Relaxed crystal structures

CaC6 (R-3m), relaxed in r2SCAN:
{"group": "R-3m", "cell": {"a": 4.328, "c": 13.364}, "sites": [["Ca", "3a", 0, 0, 0], ["C", "18g", 0.3332, 0, 0.5]]}

CaC6 (P6/mmm), relaxed in r2SCAN:
{"group": "P6/mmm", "cell": {"a": 4.329, "c": 4.478}, "sites": [["Ca", "1a", 0, 0, 0], ["C", "6k", 0.3332, 0, 0.5]]}

CaC2 (Cmcm), relaxed in r2SCAN:
{"group": "Cmcm", "cell": {"a": 3.731, "b": 8.712, "c": 4.732}, "sites": [["Ca", "4c", 0, 0.1458, 0.25], ["C", "8f", 0, 0.4376, 0.1027]]}

CaC7 (Cmmm), relaxed in r2SCAN:
{"group": "Cmmm", "cell": {"a": 17.457, "b": 4.321, "c": 4.462}, "sites": [["Ca", "4g", 0.1409, 0, 0], ["C", "4j", 0, 0.3352, 0.5], ["C", "8q", 0.0709, 0.1674, 0.5], ["C", "8q", 0.1426, 0.3332, 0.5], ["C", "8q", 0.2142, 0.1668, 0.5]]}

CaC5 (Cmmm), relaxed in r2SCAN:
{"group": "Cmmm", "cell": {"a": 12.577, "b": 4.322, "c": 4.589}, "sites": [["Ca", "4g", 0.1268, 0, 0], ["C", "4j", 0, 0.1681, 0.5], ["C", "8q", 0.1003, 0.3334, 0.5], ["C", "8q", 0.1999, 0.167, 0.5]]}

CaC5 (C2/m), no spin, relaxed in r2SCAN:
{"group": "C2/m", "cell": {"a": 12.573, "b": 4.326, "c": 6.814, "beta": 138.83}, "sites": [["Ca", "4i", 0.131, 0, 0.009], ["C", "4h", 0, 0.1675, 0.5], ["C", "8j", 0.0923, 0.3332, 0.4817], ["C", "8j", 0.1932, 0.1673, 0.4834]]}

CaC6 (Cmmm), relaxed in r2SCAN:
{"group": "Cmmm", "cell": {"a": 3.741, "b": 9.202, "c": 3.986}, "sites": [["Ca", "2a", 0, 0, 0], ["C", "4j", 0, 0.4213, 0.5], ["C", "8q", 0.1917, 0.1747, 0.5]]}

CaC (Immm), relaxed in r2SCAN:
{"group": "Immm", "cell": {"a": 4.005, "b": 5.509, "c": 6.309}, "sites": [["Ca", "4j", 0.5, 0, 0.2548], ["C", "4g", 0, 0.1212, 0]]}

Ca4C (Pm-3m), relaxed in r2SCAN:
{"group": "Pm-3m", "cell": {"a": 5.305}, "sites": [["Ca", "1a", 0, 0, 0], ["Ca", "3c", 0, 0.5, 0.5], ["C", "1b", 0.5, 0.5, 0.5]]}
